Relaxed structures: Fd-3m YRh2(111) on P63/mmc Er(0001)

4 cells of YRh2(111) on 9 of Er(0001), with [1-10] along [11-20]; the film is strained by +1.2% and +1.2% in the plane and −1.0% along its normal. The learned potential PET-MAD placed the film on the substrate, for up to three pairs of terminations. DFT then relaxed up to 6 Å on each side of the interface, with the rest of the substrate held and the rest of the film rigid, and the same atoms of each slab alone.

The interface (45 Er, 48 Rh and 24 Y atoms), relaxed in r2SCAN+rVV10:
117
Lattice="10.7054 0 0 -5.3527 9.2712 0 0 0 38.4" pbc="T T F"
Er 1.785 1.017 6.814
Er 5.353 1.017 6.814
Er 8.922 1.017 6.814
Er 0.001 4.107 6.814
Er 3.569 4.107 6.814
Er 7.138 4.107 6.814
Er -1.784 7.197 6.814
Er 1.785 7.197 6.814
Er 5.353 7.197 6.814
Er 0.001 2.058 9.587
Er 3.569 2.058 9.587
Er 7.138 2.058 9.587
Er -1.784 5.148 9.587
Er 1.785 5.148 9.587
Er 5.353 5.148 9.587
Er -3.568 8.238 9.587
Er 0.001 8.238 9.587
Er 3.569 8.238 9.587
Er 1.784 1.03 12.475
Er 5.353 1.03 12.475
Er 8.921 1.03 12.475
Er 0 4.12 12.475
Er 3.569 4.12 12.475
Er 7.137 4.12 12.475
Er -1.784 7.211 12.475
Er 1.784 7.211 12.475
Er 5.353 7.211 12.475
Er 7.137 1.994 15.114
Er -1.725 5.187 15.113
Er 5.292 5.187 15.121
Er -0.024 2.075 15.242
Er 3.578 2.079 15.255
Er -3.579 8.226 15.254
Er 1.786 5.166 15.405
Er 0.003 8.241 15.387
Er 3.557 8.234 15.404
Er 7.149 4.117 17.432
Er 5.536 1.198 18.099
Er 8.747 1.205 18.097
Er -0.238 4.188 18.095
Er 3.796 4.192 18.127
Er -1.836 6.972 18.097
Er 5.405 6.982 18.126
Er 1.784 1.032 18.213
Er 1.785 7.212 18.263
Rh 7.093 1.009 20.489
Y 7.078 4.151 20.489
Rh -0.897 5.714 20.487
Rh 4.35 5.729 20.482
Y 1.728 4.186 20.601
Y -0.939 8.783 20.589
Y 4.376 8.771 20.603
Rh 1.7 1.076 20.788
Y -0.968 2.619 21.495
Y 4.405 2.611 21.502
Y -3.627 7.237 21.5
Y 1.708 7.254 21.623
Rh 7.071 2.598 22.882
Rh -2.284 4.938 22.882
Rh 5.725 4.934 22.878
Rh 0.387 0.302 22.995
Rh 3.048 0.299 22.976
Rh 5.745 0.312 22.954
Rh 8.397 0.306 22.959
Rh 1.715 2.603 22.994
Rh 0.364 4.935 22.959
Rh 3.079 4.938 22.961
Rh -0.967 7.228 22.954
Rh 4.4 7.224 22.962
Y -0.964 2.616 24.684
Y 4.401 2.616 24.684
Y -3.634 7.241 24.684
Y 1.719 7.248 24.735
Rh 7.072 4.157 25.049
Rh 1.72 4.182 25.083
Rh -0.938 8.782 25.08
Rh 4.374 8.78 25.084
Y 1.712 1.072 25.621
Y 7.064 1.072 25.621
Y -0.965 5.707 25.621
Y 4.388 5.707 25.621
Rh 4.39 1.044 27.256
Rh 9.742 1.044 27.256
Rh 0.398 3.404 27.259
Rh 3.027 3.399 27.255
Rh 5.751 3.404 27.259
Rh 8.379 3.399 27.255
Rh 1.713 5.679 27.256
Rh 7.066 5.679 27.256
Rh -2.278 8.039 27.259
Rh 0.35 8.035 27.255
Rh 3.075 8.039 27.259
Rh 5.703 8.035 27.255
Y 1.709 1.069 28.885
Y 7.062 1.069 28.885
Y -0.967 5.705 28.885
Y 4.386 5.705 28.885
Rh -0.964 2.615 29.316
Rh 4.388 2.615 29.316
Rh -3.641 7.251 29.316
Rh 1.712 7.251 29.316
Y 1.707 4.16 30.233
Y 7.06 4.16 30.233
Y -0.969 8.796 30.233
Y 4.383 8.796 30.233
Rh 0.384 1.832 31.368
Rh 3.035 1.837 31.364
Rh 5.737 1.832 31.368
Rh 8.387 1.837 31.364
Rh -0.969 4.177 31.365
Rh 4.383 4.177 31.365
Rh -2.292 6.467 31.368
Rh 0.358 6.472 31.364
Rh 3.061 6.467 31.368
Rh 5.711 6.472 31.364
Rh -3.646 8.812 31.365
Rh 1.707 8.812 31.365

The strained slab of Fd-3m YRh2(111) alone (48 Rh and 24 Y atoms), relaxed in r2SCAN+rVV10:
72
Lattice="10.7054 0 0 -5.3527 9.2712 0 0 0 24" pbc="T T F"
Y 1.723 4.157 6.451
Y 7.075 4.157 6.451
Y -0.954 8.793 6.451
Y 4.399 8.793 6.451
Rh 1.721 1.068 6.875
Rh 7.074 1.068 6.875
Rh -0.955 5.704 6.875
Rh 4.397 5.704 6.875
Y -0.961 2.616 7.631
Y 4.391 2.616 7.631
Y -3.638 7.252 7.632
Y 1.715 7.252 7.631
Rh 0.391 0.301 9.041
Rh 3.05 0.3 9.038
Rh 5.743 0.301 9.041
Rh 8.403 0.3 9.038
Rh 1.721 2.604 9.041
Rh 7.073 2.604 9.041
Rh -2.286 4.937 9.041
Rh 0.374 4.936 9.038
Rh 3.067 4.937 9.041
Rh 5.727 4.936 9.038
Rh -0.956 7.239 9.041
Rh 4.397 7.239 9.041
Y -0.956 2.615 10.792
Y 4.397 2.615 10.792
Y -3.632 7.25 10.792
Y 1.721 7.25 10.792
Rh 1.716 4.162 11.157
Rh 7.069 4.162 11.157
Rh -0.96 8.797 11.157
Rh 4.393 8.797 11.157
Y 1.715 1.073 11.714
Y 7.068 1.073 11.714
Y -0.961 5.708 11.714
Y 4.391 5.708 11.714
Rh 4.393 1.045 13.35
Rh 9.746 1.045 13.35
Rh 3.03 3.4 13.348
Rh 8.383 3.4 13.348
Rh 1.717 5.681 13.35
Rh 7.069 5.681 13.35
Rh 0.354 8.036 13.348
Rh 5.706 8.036 13.348
Rh 0.402 3.405 13.353
Rh 5.754 3.405 13.353
Rh -2.275 8.041 13.353
Rh 3.078 8.041 13.353
Y 1.713 1.07 14.978
Y 7.065 1.07 14.978
Y -0.964 5.706 14.978
Y 4.389 5.706 14.978
Rh -0.961 2.616 15.409
Rh 4.392 2.616 15.409
Rh -3.637 7.252 15.409
Rh 1.715 7.252 15.409
Y 1.71 4.161 16.326
Y 7.063 4.161 16.326
Y -0.966 8.797 16.326
Y 4.387 8.797 16.326
Rh 0.388 1.833 17.462
Rh 3.038 1.838 17.457
Rh 5.74 1.833 17.462
Rh 8.391 1.838 17.457
Rh -0.966 4.178 17.459
Rh 4.387 4.178 17.459
Rh -2.289 6.468 17.462
Rh 0.362 6.473 17.457
Rh 3.064 6.468 17.462
Rh 5.714 6.473 17.457
Rh -3.643 8.814 17.459
Rh 1.71 8.814 17.459

The interface (45 Er, 48 Rh and 24 Y atoms), relaxed in r2SCAN+rVV10:
117
Lattice="10.7054 0 0 -5.3527 9.2712 0 0 0 38.4" pbc="T T F"
Er 1.785 1.017 6.615
Er 5.353 1.017 6.615
Er 8.922 1.017 6.615
Er 0.001 4.107 6.615
Er 3.569 4.107 6.615
Er 7.138 4.107 6.615
Er -1.784 7.197 6.615
Er 1.785 7.197 6.615
Er 5.353 7.197 6.615
Er 0.001 2.058 9.388
Er 3.569 2.058 9.388
Er 7.138 2.058 9.388
Er -1.784 5.148 9.388
Er 1.785 5.148 9.388
Er 5.353 5.148 9.388
Er -3.568 8.238 9.388
Er 0.001 8.238 9.388
Er 3.569 8.238 9.388
Er 1.784 1.03 12.277
Er 5.353 1.03 12.277
Er 8.921 1.03 12.277
Er 0 4.12 12.277
Er 3.569 4.12 12.277
Er 7.137 4.12 12.277
Er -1.784 7.211 12.277
Er 1.784 7.211 12.277
Er 5.353 7.211 12.277
Er 7.061 1.739 14.849
Er -1.668 5.335 14.839
Er 1.644 5.36 14.838
Er 3.643 1.735 14.859
Er 5.343 5.106 14.897
Er -3.661 8.123 15.309
Er 3.669 8.135 15.344
Er -0.008 2.168 15.445
Er -0.005 8.252 15.778
Er 3.043 3.808 16.805
Er 7.626 3.803 16.816
Er 2.302 0.904 18.317
Er 8.375 0.908 18.333
Er 5.336 2.048 18.346
Er -0.019 4.509 18.284
Er -2.426 6.806 18.277
Er 2.389 6.803 18.285
Er 5.337 5.373 18.522
Y 5.334 8.388 19.514
Y -0.022 8.375 19.607
Y 2.691 3.757 19.811
Y 7.977 3.764 19.814
Rh -2.707 8.392 20.788
Rh 2.678 8.388 20.808
Rh 1.291 1.425 20.929
Rh 4.014 1.421 20.875
Rh 6.67 1.416 20.875
Rh 9.394 1.427 20.929
Rh -1.343 6.071 20.869
Rh 1.325 6.078 20.879
Rh 4.002 6.113 20.891
Rh 6.677 6.121 20.894
Rh -0.014 3.714 21.012
Rh 5.337 3.732 20.985
Y 5.35 8.383 22.62
Y 0 8.386 22.655
Y 2.683 3.758 22.756
Y 8.02 3.757 22.757
Rh 2.658 0.644 23.011
Rh 8.033 0.648 23.013
Rh -0.009 5.313 23.039
Rh 5.346 5.335 23.054
Y -0.008 2.191 23.637
Y 5.347 2.193 23.631
Y -2.685 6.868 23.602
Y 2.669 6.87 23.609
Rh 2.674 2.212 25.192
Rh 8.027 2.212 25.192
Rh -1.338 4.53 25.195
Rh 1.336 4.53 25.191
Rh 4.015 4.53 25.195
Rh 6.689 4.53 25.191
Rh -0.002 6.848 25.192
Rh 5.351 6.848 25.192
Rh -4.014 9.166 25.195
Rh -1.34 9.166 25.191
Rh 1.338 9.166 25.195
Rh 4.013 9.166 25.191
Y -0.002 2.209 26.866
Y 5.35 2.209 26.866
Y -2.679 6.844 26.866
Y 2.674 6.844 26.866
Rh 2.676 3.756 27.329
Rh 8.029 3.756 27.329
Rh 0 8.391 27.329
Rh 5.353 8.391 27.329
Y 2.675 0.665 27.841
Y 8.028 0.665 27.841
Y -0.001 5.3 27.841
Y 5.352 5.3 27.841
Rh -0.001 0.651 29.494
Rh 5.352 0.651 29.494
Rh -1.352 2.984 29.49
Rh 1.346 2.984 29.485
Rh 4.001 2.984 29.49
Rh 6.699 2.984 29.485
Rh -2.677 5.287 29.494
Rh 2.675 5.287 29.494
Rh -4.028 7.619 29.49
Rh -1.33 7.62 29.485
Rh 1.325 7.619 29.49
Rh 4.022 7.62 29.485
Y 2.674 0.657 31.059
Y 8.027 0.657 31.059
Y -0.002 5.293 31.059
Y 5.35 5.293 31.059
Rh 0.007 2.214 31.526
Rh 5.359 2.214 31.526
Rh -2.67 6.85 31.526
Rh 2.683 6.85 31.526

The strained slab of Fd-3m YRh2(111) alone (48 Rh and 24 Y atoms), relaxed in r2SCAN+rVV10:
72
Lattice="10.7054 0 0 -5.3527 9.2712 0 0 0 25.6" pbc="T T F"
Y 2.638 3.783 6.819
Y 7.99 3.783 6.819
Y -0.039 8.418 6.819
Y 5.314 8.418 6.819
Rh 1.297 1.46 8.209
Rh 4.002 1.465 8.216
Rh 6.65 1.46 8.209
Rh 9.355 1.465 8.216
Rh -0.025 3.753 8.215
Rh 5.327 3.753 8.215
Rh -1.379 6.096 8.209
Rh 1.326 6.101 8.216
Rh 3.974 6.096 8.209
Rh 6.679 6.101 8.216
Rh -2.702 8.389 8.215
Rh 2.651 8.389 8.215
Y 2.658 3.767 9.9
Y 8.011 3.767 9.9
Y -0.018 8.402 9.9
Y 5.335 8.402 9.9
Rh 2.65 0.68 10.291
Rh 8.002 0.68 10.291
Rh -0.027 5.316 10.291
Rh 5.326 5.316 10.291
Y -0.025 2.225 10.859
Y 5.328 2.225 10.859
Y -2.701 6.861 10.859
Y 2.651 6.861 10.859
Rh 2.652 2.224 12.446
Rh 8.005 2.224 12.446
Rh -1.36 4.542 12.45
Rh 1.315 4.542 12.445
Rh 3.993 4.542 12.45
Rh 6.667 4.542 12.445
Rh -0.024 6.859 12.446
Rh 5.329 6.859 12.446
Rh -4.036 9.178 12.45
Rh -1.362 9.178 12.445
Rh 1.316 9.178 12.45
Rh 3.991 9.178 12.445
Y -0.024 2.22 14.12
Y 5.329 2.22 14.12
Y -2.701 6.856 14.12
Y 2.652 6.856 14.12
Rh 2.654 3.767 14.584
Rh 8.007 3.767 14.584
Rh -0.022 8.403 14.584
Rh 5.331 8.403 14.584
Y 2.653 0.676 15.095
Y 8.006 0.676 15.095
Y -0.023 5.312 15.095
Y 5.33 5.312 15.095
Rh -0.023 0.663 16.748
Rh 5.33 0.663 16.748
Rh -1.373 2.995 16.745
Rh 1.324 2.996 16.74
Rh 3.979 2.995 16.745
Rh 6.677 2.996 16.74
Rh -2.699 5.299 16.748
Rh 2.654 5.299 16.748
Rh -4.05 7.631 16.745
Rh -1.352 7.631 16.74
Rh 1.303 7.631 16.745
Rh 4 7.631 16.74
Y 2.652 0.669 18.314
Y 8.005 0.669 18.314
Y -0.024 5.304 18.314
Y 5.328 5.304 18.314
Rh -0.015 2.226 18.781
Rh 5.338 2.226 18.781
Rh -2.692 6.861 18.781
Rh 2.661 6.861 18.781
